Relaxed structures from a DFT study of these cases:
- an O vacancy near the interface of amorphous SiO2 on amorphous InGaZnO4
- an O vacancy with added NH near the interface of amorphous SiO2 on amorphous InGaZnO4

They can include metastable forms and reference structures, such as a clean host or a free molecule. Learned potentials proposed many of the starting structures, and made any amorphous part.

A periodic cell (Ga20HIn20NO149Si35Zn20, charge +2), relaxed in r2SCAN:
246
Lattice="11 0 0 0 11 0 0 0 26.3236" pbc="T T T"
Si 9.32 10.104 0.112
O 4.725 10.288 0.115
O 7.627 9.993 0.195
O 6.724 1.908 0.431
O 9.785 0.561 0.494
Zn 0.473 5.799 0.536
O 1.554 7.49 0.515
Zn 8.842 2.15 0.575
O 4.647 3.769 0.584
Ga 6.268 0.171 0.729
O 2.147 2.53 0.718
O 2.061 10.427 0.817
In 5.408 5.813 0.91
O 9.572 6.027 0.994
O 6.65 7.479 1.147
O 10.005 9.045 1.167
Zn 3.015 3.893 1.947
In 8.638 7.572 1.88
Ga 0.897 8.765 1.861
O 9.056 3.279 2.127
In 1.864 1.038 2.167
O 1.083 4.775 2.181
O 6.021 10.831 2.501
Zn 4.574 9.431 2.636
O 4.291 5.45 2.672
Ga 10.682 3.676 2.825
O 2.675 8.494 2.825
O 10.944 7.542 3.101
O 5.975 2.891 3.17
O 0.682 10.282 3.157
O 0.464 2.092 3.338
O 3.474 10.969 3.326
O 3.15 2.552 3.413
Zn 7.831 2.557 3.372
O 8.126 8.567 3.644
Zn 3.654 7.03 3.695
Ga 5.542 4.56 3.781
Zn 0.808 5.963 3.82
Zn 7.405 10.33 3.809
O 6.997 5.692 3.898
In 5.003 1.251 4.007
Ga 2.22 9.876 4.123
O 8.502 0.913 4.157
O 5.093 8.289 4.236
O 10.309 4.643 4.435
In 10.582 0.656 4.588
Zn 6.802 7.471 4.799
In 9.921 8.245 4.777
O 2.381 6.236 4.95
Ga 2.467 2.224 5.103
O 6.195 10.94 5.283
O 1.645 0.582 5.413
O 4.749 4.635 5.438
In 8.365 5.004 5.366
O 7.256 3.231 5.589
O 2.6 9.104 5.714
O 10.088 10.002 5.771
O 4.131 1.826 5.921
O 8.568 7.022 5.896
Zn 5.02 9.394 5.918
O 1.763 3.632 6.078
O 10.072 1.936 6.227
Zn 10.82 3.731 6.189
Ga 3.091 4.963 6.23
O 0.172 7.188 6.164
In 7.893 1.268 6.263
Ga 1.932 7.56 6.422
Ga 5.61 3.567 6.751
O 6.117 7.98 6.923
O 9.452 4.839 7.284
In 1.982 10.58 7.261
O 3.118 6.478 7.41
O 6.103 1.88 7.547
Ga 9.931 6.718 7.48
O 4.222 10.136 7.585
Ga 4.513 0.97 7.657
O 6.538 4.957 7.687
Zn 9.86 9.995 7.683
O 3.888 3.994 7.755
O 7.853 10.667 7.803
Ga 7.392 8.812 7.949
Zn 5.259 6.491 7.959
Zn 10.439 1.789 8.222
O 1.622 8.714 8.213
O 8.544 2.255 8.347
O 9.147 8.235 8.322
O 0.267 0.058 8.425
O 2.793 1.288 8.398
Ga 2.518 3.103 8.572
Ga 7.942 4.042 8.566
O 0.68 3.294 8.779
O 0.34 6.223 8.771
Ga 7.018 1.214 9.152
In 2.202 7.051 9.328
Ga 10.81 4.696 9.621
O 4.318 7.363 9.605
O 5.143 0.63 9.653
O 6.759 8.831 9.705
In 4.739 9.537 9.706
O 6.749 3.13 9.862
O 8.983 4.856 9.909
Zn 0.989 9.652 9.943
O 3.311 3.172 10.339
O 7.791 0.53 10.705
O 2.882 10.094 10.728
In 3.245 1.12 10.844
Zn 5.213 3.887 10.754
In 8.435 9.475 10.824
O 6.383 5.766 10.877
O 10.408 10.189 10.886
O 1.503 7.939 11.119
O 9.89 2.398 11.35
O 0.533 4.95 11.322
Ga 5.061 6.904 11.299
Ga 8.129 5.681 11.368
In 7.854 2.471 11.543
O 3.896 5.337 11.639
Ga 10.707 0.81 11.75
Zn 2.213 4.048 11.67
O 9.049 7.222 11.736
O 1.388 1.589 11.885
O 4.849 8.611 11.996
O 5.88 2.652 12.35
In 0.202 6.896 12.381
Zn 10.346 3.851 12.602
O 8.168 4.304 12.637
In 2.749 8.918 12.752
O 7.674 9.452 12.77
O 3.714 1.281 12.959
N 4.387 5.795 12.995
H 5.126 5.152 13.264
O 10.029 0.098 13.394
O 6.042 0.195 13.454
Si 5.218 1.604 13.462
O 2.085 6.914 13.547
Ga 5.838 9.292 13.488
O 2.34 4.16 13.604
Zn 8.603 7.946 13.604
Zn 8.03 0.15 13.661
O 10.364 5.506 13.714
O 10.49 8.431 13.695
O 1.45 10.236 13.752
In 1.928 1.924 13.965
Si 2.932 5.617 14.05
O 10.922 2.699 14.12
Si 10.916 9.922 14.149
O 8.312 1.992 14.217
In 6.964 3.651 14.43
O 4.153 9.295 14.45
O 6.729 7.965 14.515
O 5.364 2.422 14.819
O 6.276 5.411 15.036
Si 9.648 2.479 15.06
Si 9.818 5.45 15.215
O 8.65 6.588 15.371
O 9.074 3.991 15.498
Si 6.992 6.737 15.541
O 3.387 5.691 15.583
O 10.432 10.049 15.702
O 2.193 1.959 15.93
Si 4.168 9.704 16.049
O 0.044 5.616 16.206
O 5.493 10.624 16.209
O 9.929 1.552 16.327
O 2.847 10.484 16.527
O 7.999 10.83 16.507
Si 9.607 10.998 16.716
O 4.382 8.424 16.988
Si 2.542 0.976 17.136
O 4.491 3.774 17.055
Si 3.576 5.093 17.091
O 6.654 7.092 17.063
Si 6.58 0.218 17.241
O 6.385 1.825 17.391
O 2.085 4.834 17.682
Si 0.591 5.458 17.713
Si 5.291 7.436 17.885
O 3.857 1.427 17.985
Si 5.019 2.544 17.953
O 4.372 6.125 18.055
O 1.334 0.927 18.203
O 10.032 10.7 18.228
O 0.605 6.965 18.299
O 10.569 4.513 18.529
O 6.478 10.552 18.708
Si 0.013 0.689 19.081
O 10.128 2.026 19.306
O 5.808 8.081 19.278
O 5.393 3.095 19.429
O 2.627 8.098 19.604
Si 1.181 7.379 19.742
Si 10.355 3.536 19.805
Si 5.895 9.604 19.882
O 4.363 9.942 20.296
O 3.151 4.021 20.418
O 0.4 0.039 20.49
O 0.198 8.406 20.509
O 1.356 6.02 20.585
O 0.685 3.501 20.706
Si 4.727 3.845 20.685
O 9.11 4.066 20.71
O 5.315 5.343 20.888
Si 3.368 8.808 20.869
Si 1.805 4.567 21.102
O 6.741 9.765 21.238
Si 0.665 9.715 21.363
O 4.103 7.643 21.733
O 2.231 9.541 21.749
O 4.95 2.994 22.037
Si 5.061 6.394 22.091
Si 8.823 3.951 22.299
O 6.52 6.962 22.441
O 7.527 3.041 22.567
O 1.965 4.702 22.694
O 10.86 9.827 22.735
Si 6.769 10.359 22.768
O 6.079 0.82 22.858
O 8.94 8.04 22.863
Si 6.099 2.415 23.009
O 10.168 3.398 23.001
O 8.571 5.403 23.04
O 8.35 10.606 23.075
Si 7.895 6.882 23.239
O 4.411 5.564 23.354
Si 9.457 9.488 23.412
O 6.104 9.371 23.841
Si 2.956 5.053 23.903
O 5.755 2.852 24.537
Si 10.581 3.421 24.569
O 2.378 6.333 24.733
O 0.75 2.334 24.809
O 2.992 3.689 24.796
O 7.614 6.929 24.849
O 9.701 9.465 25.001
O 2.827 9.087 25.079
O 2.998 0.917 25.151
O 10.917 4.912 25.165
O 9.14 3.158 25.313
Si 2.254 2.369 25.422
In 8.719 5.252 25.636
In 6.208 8.453 25.631
Si 2.758 7.574 25.705
Si 3.135 10.467 25.91
Si 5.944 3.215 26.097
O 4.313 7.296 26.191
O 6.878 4.554 26.304

A periodic cell (Ga20HIn20NO149Si35Zn20, charge +2), relaxed in r2SCAN:
246
Lattice="11 0 0 0 11 0 0 0 26.3236" pbc="T T T"
Si 9.325 10.112 0.104
O 4.731 10.289 0.12
O 7.632 9.99 0.208
O 6.723 1.902 0.419
O 9.787 0.573 0.466
Zn 0.479 5.801 0.528
O 1.568 7.491 0.524
Zn 8.838 2.158 0.569
O 4.654 3.765 0.576
Ga 6.273 0.169 0.742
O 2.152 2.53 0.726
O 2.068 10.426 0.835
In 5.418 5.807 0.905
O 9.578 6.035 0.977
O 6.655 7.478 1.149
O 10.025 9.064 1.162
In 8.655 7.588 1.856
Ga 0.915 8.778 1.861
Zn 3.017 3.894 1.952
O 9.048 3.273 2.129
In 1.879 1.045 2.187
O 1.082 4.775 2.175
O 6.032 10.821 2.515
O 4.296 5.444 2.667
Zn 4.596 9.424 2.67
Ga 10.677 3.676 2.817
O 2.707 8.497 2.833
O 10.956 7.56 3.1
O 5.972 2.87 3.169
O 0.703 10.287 3.179
O 0.458 2.092 3.332
O 3.491 10.972 3.346
O 3.156 2.556 3.433
Zn 7.836 2.558 3.394
O 8.136 8.573 3.621
Zn 3.667 7.019 3.701
Ga 5.536 4.54 3.778
Zn 0.804 5.969 3.81
Zn 7.418 10.333 3.829
O 7.003 5.656 3.889
In 5.019 1.238 4.036
Ga 2.241 9.871 4.133
O 8.512 0.912 4.18
O 5.112 8.268 4.278
O 10.303 4.652 4.417
In 10.602 0.666 4.609
Zn 6.824 7.447 4.744
In 9.915 8.261 4.774
O 2.377 6.246 4.947
Ga 2.499 2.248 5.135
O 6.198 10.916 5.312
O 1.671 0.611 5.444
O 4.745 4.628 5.437
In 8.355 4.987 5.386
O 7.253 3.2 5.577
O 2.608 9.116 5.729
O 10.076 10.015 5.786
O 8.533 7.026 5.873
O 4.17 1.857 5.963
Zn 5.051 9.349 5.98
O 1.781 3.655 6.094
O 10.094 1.957 6.234
Zn 10.839 3.755 6.158
Ga 3.1 4.992 6.248
O 0.156 7.203 6.153
In 7.912 1.259 6.287
Ga 1.918 7.57 6.407
Ga 5.599 3.533 6.736
O 6.074 7.967 7.083
O 9.487 4.837 7.258
In 2.006 10.606 7.284
O 3.079 6.499 7.42
Ga 9.911 6.718 7.463
O 6.133 1.879 7.591
O 4.209 10.14 7.618
Ga 4.551 0.964 7.705
O 6.562 4.901 7.681
Zn 9.874 9.993 7.708
O 3.915 4.04 7.781
O 7.847 10.664 7.843
Ga 7.394 8.807 8.037
Zn 5.316 6.415 8.099
Zn 10.483 1.827 8.217
O 1.598 8.746 8.215
O 9.154 8.231 8.315
O 0.281 0.085 8.432
O 8.572 2.235 8.359
O 2.849 1.334 8.48
Ga 2.581 3.156 8.645
Ga 7.904 3.981 8.615
O 0.306 6.241 8.763
O 0.733 3.306 8.854
Ga 7.078 1.159 9.183
In 2.144 7.067 9.307
Ga 10.775 4.712 9.594
O 5.191 0.588 9.672
O 4.23 7.273 9.709
In 4.747 9.494 9.733
O 6.768 8.822 9.796
O 6.798 3.074 9.95
O 8.955 4.901 9.859
Zn 0.994 9.69 9.944
O 3.366 3.276 10.443
O 7.86 0.454 10.722
O 6.321 5.828 10.681
O 2.9 10.118 10.737
In 3.371 1.138 10.851
Zn 5.298 3.788 10.944
O 10.436 10.204 10.923
In 8.448 9.432 10.983
O 1.492 7.976 11.109
O 9.897 2.436 11.324
O 0.473 4.961 11.31
Ga 8.045 5.693 11.289
Ga 5.038 6.891 11.361
Ga 10.691 0.845 11.746
In 7.877 2.341 11.653
Zn 1.887 3.685 11.656
O 9.002 7.224 11.706
O 1.411 1.669 11.847
O 4.856 8.617 12.023
O 5.881 2.203 12.273
In 0.226 6.896 12.353
Zn 10.217 3.919 12.608
O 8.075 4.33 12.573
In 2.737 8.991 12.741
O 5.102 4.526 12.795
O 3.665 1.048 13.004
N 4.518 5.824 12.985
O 7.724 9.392 12.976
O 9.971 0.129 13.384
Si 5.176 1.387 13.513
O 2.356 4.145 13.473
O 2.143 6.907 13.468
Zn 8.649 7.819 13.628
O 10.531 8.452 13.644
Ga 5.836 9.158 13.562
O 6.013 0.007 13.672
O 10.309 5.573 13.7
H 5.142 6.311 13.652
O 1.41 10.336 13.729
Zn 7.978 0.121 13.929
Si 2.954 5.575 13.933
In 1.888 1.814 13.991
O 8.22 2.081 14.127
O 10.87 2.698 14.059
Si 10.876 9.956 14.114
In 6.627 3.735 14.205
O 6.531 7.557 14.296
O 4.096 9.17 14.499
O 5.277 2.305 14.799
Si 9.562 2.539 14.995
Si 9.808 5.481 15.223
O 8.648 6.659 15.376
O 9.104 4.037 15.494
O 6.393 5.216 15.518
O 3.414 5.615 15.475
Si 6.981 6.673 15.598
O 10.386 10.052 15.671
O 2.113 1.986 15.95
Si 4.066 9.648 16.079
O 9.832 1.563 16.239
O 0.049 5.696 16.187
O 5.423 10.511 16.271
O 7.933 10.819 16.389
O 2.763 10.503 16.463
Si 9.546 0.02 16.659
O 4.408 3.685 17.009
Si 3.601 5.066 17.005
O 6.621 7.398 16.977
Si 2.476 0.973 17.134
O 4.189 8.41 17.091
Si 6.535 0.159 17.23
O 6.318 1.753 17.395
O 2.11 4.909 17.633
Si 0.606 5.498 17.687
Si 4.964 2.5 17.94
O 4.489 6.056 17.938
Si 5.252 7.469 17.867
O 3.793 1.384 17.998
O 1.261 0.89 18.189
O 9.921 10.742 18.185
O 0.598 6.99 18.308
O 10.601 4.528 18.502
O 6.538 10.483 18.696
Si 10.927 0.693 19.058
O 10.084 2.055 19.276
O 5.765 8.048 19.293
O 5.352 3.096 19.396
O 2.631 8.079 19.62
Si 10.349 3.559 19.779
Si 1.179 7.373 19.756
Si 5.902 9.575 19.88
O 4.372 9.95 20.275
O 3.128 4.001 20.418
O 0.291 0.028 20.466
O 0.196 8.398 20.523
O 1.342 6.007 20.588
O 0.669 3.489 20.693
Si 4.709 3.852 20.662
O 9.117 4.105 20.697
O 5.266 5.365 20.86
Si 3.365 8.831 20.864
Si 1.787 4.552 21.104
O 6.739 9.742 21.241
Si 0.641 9.729 21.349
O 2.22 9.605 21.702
O 4.092 7.679 21.757
O 4.968 3.008 22.013
Si 5.037 6.406 22.078
Si 8.831 3.963 22.285
O 6.507 6.949 22.427
O 7.54 3.041 22.545
O 1.947 4.689 22.698
O 10.862 9.823 22.739
O 6.083 0.824 22.833
Si 6.77 10.361 22.762
O 8.926 8.043 22.852
Si 6.11 2.421 22.988
O 10.173 3.408 22.992
O 8.568 5.407 23.04
O 8.352 10.611 23.062
Si 7.881 6.884 23.23
O 4.392 5.566 23.337
Si 9.452 9.487 23.405
O 6.11 9.38 23.845
Si 2.944 5.051 23.9
O 5.765 2.855 24.518
Si 10.584 3.424 24.561
O 2.374 6.335 24.733
O 0.752 2.338 24.811
O 2.991 3.69 24.797
O 7.602 6.932 24.841
O 9.687 9.456 24.996
O 2.83 9.088 25.089
O 2.996 0.916 25.162
O 10.921 4.915 25.157
O 9.143 3.163 25.304
Si 2.254 2.37 25.429
In 8.721 5.257 25.62
In 6.207 8.457 25.634
Si 2.765 7.572 25.707
Si 3.139 10.467 25.922
Si 5.948 3.212 26.082
O 4.321 7.289 26.184
O 6.884 4.55 26.293

A periodic cell (Ga20HIn20NO149Si35Zn20, charge +1, net moment 1 μB), relaxed in r2SCAN:
246
Lattice="11 0 0 0 11 0 0 0 26.3236" pbc="T T T"
Si 9.344 10.098 0.1
O 4.744 10.285 0.12
O 7.648 9.973 0.167
O 6.727 1.893 0.405
O 9.778 0.56 0.496
O 1.572 7.463 0.532
Zn 8.846 2.156 0.61
O 4.652 3.752 0.587
Zn 0.466 5.781 0.591
Ga 6.299 0.153 0.734
O 2.16 2.493 0.746
O 2.083 10.405 0.827
In 5.428 5.802 0.941
O 9.563 6.016 1.018
O 10.03 9.032 1.148
O 6.664 7.479 1.167
In 8.661 7.586 1.902
Ga 0.945 8.742 1.886
Zn 3.027 3.874 1.971
In 1.896 0.998 2.209
O 9.082 3.228 2.198
O 1.089 4.731 2.205
O 6.083 10.795 2.505
O 4.331 5.412 2.692
Zn 4.633 9.388 2.683
O 2.733 8.463 2.839
Ga 10.721 3.613 2.883
O 10.983 7.494 3.088
O 6.042 2.848 3.189
O 0.75 10.258 3.157
O 3.522 10.937 3.334
O 0.5 2.035 3.393
O 3.186 2.549 3.452
Zn 7.892 2.464 3.464
Zn 3.695 7.001 3.745
O 8.189 8.55 3.689
Ga 5.58 4.516 3.795
O 7.043 5.634 3.922
Zn 0.833 5.922 3.88
Zn 7.42 10.287 3.879
In 5.051 1.212 4.004
Ga 2.266 9.836 4.159
O 8.578 0.823 4.25
O 5.163 8.237 4.255
O 10.391 4.537 4.519
In 10.661 0.608 4.69
In 9.986 8.174 4.8
O 2.437 6.151 4.938
Zn 6.854 7.411 4.867
Ga 2.576 2.219 5.163
O 6.178 10.906 5.301
O 1.78 0.573 5.427
In 8.431 4.941 5.366
O 4.796 4.6 5.46
O 7.301 3.162 5.628
O 2.697 9.012 5.718
O 10.644 9.823 5.778
O 4.284 1.902 5.935
O 8.613 6.961 5.881
Zn 5.036 9.316 5.97
O 0.207 6.993 6.123
O 10.089 1.875 6.33
O 1.89 3.557 6.294
Zn 10.884 3.659 6.339
Ga 3.181 4.992 6.277
In 7.904 1.23 6.363
Ga 1.913 7.526 6.503
Ga 5.655 3.505 6.739
O 6.229 7.945 6.939
O 9.436 4.761 7.304
In 2.044 10.488 7.261
O 3.037 6.393 7.446
O 8.237 10.487 7.421
Ga 10.01 6.619 7.521
Zn 10.091 9.807 7.646
O 4.283 10.159 7.597
Ga 4.549 0.975 7.653
O 6.163 1.841 7.684
O 6.574 4.886 7.732
O 4.013 3.902 7.886
Ga 7.541 8.845 7.852
O 1.578 8.615 8.174
O 2.802 1.259 8.281
Zn 10.366 1.65 8.324
O 9.221 8.118 8.329
O 0.363 0.012 8.449
Ga 2.394 3.047 8.407
Zn 5.688 6.636 8.363
O 8.496 2.199 8.56
Ga 7.993 4.022 8.589
O 0.56 3.241 8.725
O 0.359 6.138 8.798
In 2.294 6.946 9.389
Ga 6.854 1.468 9.526
O 4.35 7.659 9.491
O 6.867 9.18 9.556
Ga 10.799 4.641 9.689
O 5.091 0.712 9.781
Zn 4.842 4.129 9.759
In 4.784 9.626 9.775
O 8.955 4.884 9.945
Zn 0.941 9.618 9.938
O 6.612 3.307 10.021
O 3.117 3.069 10.227
O 6.339 6.231 10.364
O 3.554 5.56 10.542
O 2.819 10.111 10.715
O 10.277 10.293 10.732
In 3.087 1.127 10.815
In 8.421 9.432 10.864
O 7.737 0.774 11.062
O 1.41 8 11.084
Ga 7.955 5.919 11.152
O 0.608 4.988 11.313
Ga 4.807 6.789 11.277
O 9.886 2.62 11.374
Zn 2.467 4.301 11.548
Ga 10.497 0.894 11.635
O 9.004 7.348 11.63
In 7.874 2.851 11.795
O 1.238 1.464 11.873
O 4.784 8.615 12.003
In 0.178 6.897 12.343
O 5.742 2.625 12.486
O 7.623 4.784 12.571
Zn 10.862 3.794 12.674
In 2.7 8.979 12.689
O 7.556 9.421 12.78
O 3.608 1.082 12.936
N 4.627 5.99 13.136
O 9.923 0.077 13.271
Zn 7.9 0.305 13.259
O 2.454 4.32 13.436
Si 5.066 1.484 13.478
O 2.115 7.014 13.486
Ga 5.765 9.236 13.522
O 5.946 0.155 13.636
O 10.292 5.481 13.622
Zn 8.52 7.897 13.574
O 10.418 8.425 13.627
H 5.097 6.693 13.715
In 5.951 4.398 13.813
O 1.339 10.254 13.807
In 1.723 1.473 13.934
O 8.234 2.139 13.89
Si 3.046 5.745 13.937
Si 10.762 9.925 14.089
O 10.902 2.601 14.178
O 6.608 7.775 14.465
O 4.062 9.252 14.493
O 5.115 2.601 14.669
Si 9.445 2.53 14.92
Si 9.788 5.44 15.156
O 8.68 6.657 15.344
O 9.091 4.021 15.464
O 6.394 5.295 15.546
O 3.395 5.731 15.525
O 10.252 10.054 15.624
Si 7.04 6.732 15.664
O 2.381 1.86 15.776
O 0.035 5.658 16.137
Si 4.05 9.651 16.091
O 9.597 1.539 16.178
O 5.321 10.632 16.269
Si 9.42 0.001 16.641
O 2.722 10.406 16.609
O 7.831 10.706 16.578
O 4.379 3.721 16.986
Si 3.584 5.12 17.019
O 4.304 8.384 17.037
Si 2.506 0.963 17.094
O 6.727 7.34 17.119
Si 6.447 0.187 17.276
O 6.271 1.798 17.367
O 2.093 4.922 17.641
Si 0.571 5.477 17.643
Si 4.933 2.543 17.934
Si 5.301 7.454 17.904
O 1.2 1.077 18.032
O 3.764 1.423 18.021
O 4.483 6.066 17.992
O 9.959 10.749 18.133
O 0.542 6.963 18.289
O 10.592 4.498 18.486
O 6.331 10.573 18.767
Si 10.948 0.724 18.973
O 10.062 2.037 19.305
O 5.718 8.078 19.344
O 5.321 3.139 19.389
O 2.564 8.041 19.641
Si 1.094 7.358 19.742
Si 10.347 3.547 19.775
Si 5.795 9.603 19.937
O 0.448 0.019 20.326
O 3.124 4.103 20.43
O 4.264 9.923 20.369
O 0.105 8.408 20.471
O 1.228 6.016 20.624
O 0.675 3.477 20.687
Si 4.699 3.885 20.667
O 9.124 4.1 20.705
O 5.319 5.368 20.891
Si 3.282 8.765 20.911
Si 1.753 4.577 21.114
Si 0.588 9.734 21.284
O 6.663 9.773 21.28
O 4.034 7.617 21.784
O 2.12 9.492 21.766
O 4.943 3.013 22.005
Si 5.032 6.39 22.112
Si 8.819 3.963 22.289
O 7.522 3.042 22.54
O 6.479 6.978 22.482
O 10.728 9.947 22.609
O 1.927 4.688 22.71
Si 6.681 10.368 22.808
O 6.016 0.842 22.875
O 8.906 8.064 22.865
Si 6.083 2.439 22.994
O 10.152 3.41 23.018
O 8.551 5.416 23.025
O 8.253 10.614 23.146
Si 7.876 6.891 23.246
O 4.391 5.523 23.353
Si 9.408 9.527 23.398
Si 2.934 5.029 23.912
O 6.004 9.382 23.873
O 5.758 2.896 24.52
Si 10.571 3.422 24.588
O 2.379 6.32 24.738
O 0.736 2.33 24.837
O 2.974 3.669 24.808
O 7.618 6.935 24.86
O 9.752 9.499 24.971
O 2.846 9.065 25.094
O 2.99 0.898 25.155
O 10.912 4.912 25.186
O 9.134 3.159 25.337
Si 2.245 2.346 25.447
In 8.72 5.259 25.652
Si 2.77 7.551 25.719
In 6.196 8.446 25.651
Si 3.152 10.45 25.921
Si 5.947 3.211 26.093
O 4.326 7.265 26.198
O 6.884 4.547 26.32

A periodic cell (Ga20HIn20NO149Si35Zn20, charge +2), relaxed in HSE06:
246
Lattice="11 0 0 0 11 0 0 0 26.3236" pbc="T T T"
O 4.745 10.31 0.05
Si 9.324 10.108 0.07
O 7.636 9.98 0.206
O 9.784 0.573 0.379
O 6.713 1.897 0.43
Zn 8.838 2.155 0.537
Zn 0.47 5.813 0.491
O 1.578 7.501 0.537
O 4.651 3.771 0.565
Ga 6.266 0.158 0.726
O 2.149 2.504 0.705
O 2.119 10.431 0.841
In 5.415 5.804 0.894
O 9.572 6.065 0.942
O 6.664 7.461 1.104
O 10.04 9.086 1.141
In 8.658 7.627 1.783
Zn 3.015 3.873 1.928
Ga 0.927 8.788 1.872
O 9.061 3.252 2.107
O 1.062 4.758 2.136
In 1.897 1.037 2.186
O 6.014 10.796 2.496
O 4.311 5.439 2.657
Zn 4.579 9.425 2.718
Ga 10.679 3.652 2.804
O 2.717 8.503 2.86
O 10.969 7.587 3.113
O 5.957 2.844 3.182
O 0.721 10.304 3.152
O 0.462 2.076 3.322
O 3.14 2.54 3.411
Zn 7.835 2.589 3.386
O 3.493 10.966 3.4
O 8.142 8.591 3.542
Zn 0.785 5.954 3.743
Zn 3.664 7.003 3.696
Ga 5.524 4.514 3.777
O 7.012 5.592 3.84
Zn 7.448 10.364 3.789
In 5.032 1.218 4.043
O 8.521 0.939 4.164
Ga 2.218 9.878 4.161
O 5.116 8.245 4.315
O 10.303 4.638 4.403
In 10.594 0.673 4.6
Zn 6.846 7.411 4.582
In 9.866 8.243 4.763
O 2.366 6.185 4.904
Ga 2.496 2.218 5.114
O 6.247 10.925 5.299
O 1.653 0.591 5.437
O 4.755 4.63 5.446
In 8.362 5.003 5.387
O 7.278 3.216 5.555
O 10.021 10.016 5.73
O 8.457 7.033 5.798
O 2.472 9.074 5.751
O 4.165 1.836 5.923
Zn 5.169 9.345 5.994
O 1.799 3.612 6.106
Zn 10.851 3.764 6.142
O 10.074 1.973 6.221
O 0.085 7.212 6.16
In 7.919 1.286 6.277
Ga 3.114 4.956 6.282
Ga 1.864 7.462 6.288
Ga 5.64 3.571 6.744
O 6.132 8.086 7.237
O 9.501 4.878 7.263
In 1.989 10.586 7.283
O 2.813 6.401 7.431
Ga 9.936 6.729 7.529
O 4.212 10.187 7.53
O 6.143 1.914 7.573
O 6.676 4.884 7.647
Ga 4.547 1.012 7.659
Zn 9.927 10 7.658
O 3.941 3.99 7.783
O 7.892 10.766 7.876
Ga 7.457 8.953 8.115
Zn 10.477 1.843 8.201
Zn 5.84 6.499 8.322
O 9.168 8.266 8.281
O 1.589 8.838 8.349
O 0.272 0.123 8.402
O 2.831 1.303 8.43
O 8.582 2.266 8.394
Ga 2.56 3.116 8.586
Ga 7.984 4.001 8.631
O 0.734 3.334 8.826
O 0.261 6.313 8.873
Ga 7.075 1.234 9.218
In 2.155 7.125 9.302
O 5.17 0.639 9.628
Ga 10.846 4.727 9.645
O 4.264 7.412 9.568
In 4.718 9.555 9.566
O 9.031 4.836 9.932
O 6.779 9.024 9.857
O 6.783 3.151 9.956
Zn 0.955 9.685 10.013
O 6.598 6.216 10.272
O 3.32 3.162 10.393
O 7.802 0.611 10.827
In 3.297 1.074 10.842
Zn 5.179 3.703 10.832
O 2.977 10.062 10.768
O 10.38 10.289 10.904
Ga 5.187 6.969 11.109
In 8.401 9.596 11.08
Ga 8.102 5.785 11.243
O 1.52 7.963 11.174
O 0.586 4.943 11.344
O 9.857 2.496 11.441
In 7.833 2.515 11.732
Zn 2.016 3.69 11.699
Ga 10.646 0.884 11.806
O 9.081 7.251 11.752
O 1.377 1.643 11.874
O 4.546 5.368 11.89
O 4.877 8.418 12.156
O 5.772 2.445 12.339
In 0.276 6.861 12.405
O 7.7 4.518 12.544
Zn 10.456 3.864 12.666
In 2.791 8.873 12.766
O 3.65 1.083 12.977
O 7.723 9.398 13.056
N 4.687 5.359 13.326
O 9.988 0.07 13.411
O 2.273 6.723 13.431
Si 5.144 1.43 13.5
O 5.992 0.052 13.56
O 2.381 3.998 13.562
H 5.184 6.215 13.594
Ga 5.853 9.133 13.612
O 10.293 5.507 13.693
Zn 8.674 7.804 13.657
O 10.58 8.398 13.708
O 1.447 10.262 13.74
Zn 7.955 0.165 13.961
In 1.884 1.731 14.023
Si 3.026 5.411 14.035
O 8.216 2.117 14.071
O 10.886 2.62 14.12
Si 10.911 9.914 14.145
In 6.348 3.91 14.155
O 6.586 7.543 14.388
O 4.122 9.171 14.523
O 5.236 2.324 14.805
Si 9.528 2.522 14.997
Si 9.84 5.441 15.244
O 8.717 6.642 15.417
O 9.149 4.013 15.531
O 3.384 5.557 15.588
O 6.5 5.185 15.665
Si 7.057 6.654 15.677
O 10.418 10.038 15.698
O 2.137 1.878 15.973
Si 4.101 9.612 16.108
O 9.77 1.534 16.235
O 0.113 5.654 16.172
O 5.438 10.513 16.253
O 7.931 10.78 16.394
O 2.786 10.416 16.538
Si 9.543 10.993 16.666
O 4.393 3.649 17.095
Si 3.603 5.036 17.113
O 6.707 7.364 17.067
O 4.283 8.366 17.092
Si 6.541 0.133 17.241
Si 2.49 0.897 17.177
O 6.315 1.72 17.43
O 2.112 4.903 17.74
Si 0.605 5.486 17.7
Si 5.314 7.429 17.909
O 3.801 1.325 18.037
Si 4.962 2.448 17.994
O 4.522 6.034 17.997
O 1.271 0.827 18.224
O 9.911 10.729 18.195
O 0.571 6.984 18.303
O 10.577 4.526 18.493
O 6.533 10.438 18.691
Si 10.922 0.668 19.071
O 10.105 2.045 19.262
O 5.783 8.02 19.341
O 5.34 3.031 19.455
O 2.611 8.09 19.597
Si 1.168 7.371 19.742
Si 10.336 3.551 19.764
Si 5.906 9.556 19.894
O 4.375 9.927 20.278
O 0.256 0.012 20.49
O 3.115 3.968 20.459
O 0.188 8.386 20.52
O 1.36 6.009 20.57
O 0.646 3.509 20.69
Si 4.692 3.81 20.701
O 9.088 4.069 20.669
Si 3.353 8.816 20.847
O 5.255 5.322 20.878
Si 1.773 4.556 21.108
O 6.746 9.759 21.241
Si 0.634 9.71 21.352
O 4.063 7.649 21.73
O 2.215 9.595 21.688
O 4.945 2.978 22.055
Si 5.013 6.387 22.07
Si 8.809 3.948 22.258
O 6.476 6.94 22.419
O 7.523 3.029 22.533
O 1.912 4.715 22.701
O 10.869 9.777 22.75
O 8.902 8.027 22.82
Si 6.787 10.357 22.763
O 6.095 0.812 22.866
Si 6.109 2.406 23.006
O 10.149 3.401 22.97
O 8.546 5.4 22.981
O 8.371 10.601 23.049
Si 7.862 6.865 23.197
O 4.36 5.566 23.333
Si 9.446 9.455 23.389
O 6.139 9.363 23.835
Si 2.918 5.052 23.901
O 5.78 2.85 24.532
Si 10.562 3.438 24.535
O 0.727 2.355 24.801
O 2.969 3.684 24.784
O 2.366 6.325 24.761
O 7.594 6.903 24.808
O 9.657 9.402 24.98
O 2.961 0.907 25.125
O 10.89 4.929 25.124
O 2.825 9.085 25.084
O 9.126 3.185 25.284
Si 2.231 2.361 25.409
In 8.705 5.259 25.614
In 6.211 8.444 25.61
Si 2.766 7.576 25.713
Si 3.147 10.472 25.897
Si 5.95 3.209 26.093
O 4.322 7.29 26.18
O 6.881 4.544 26.309
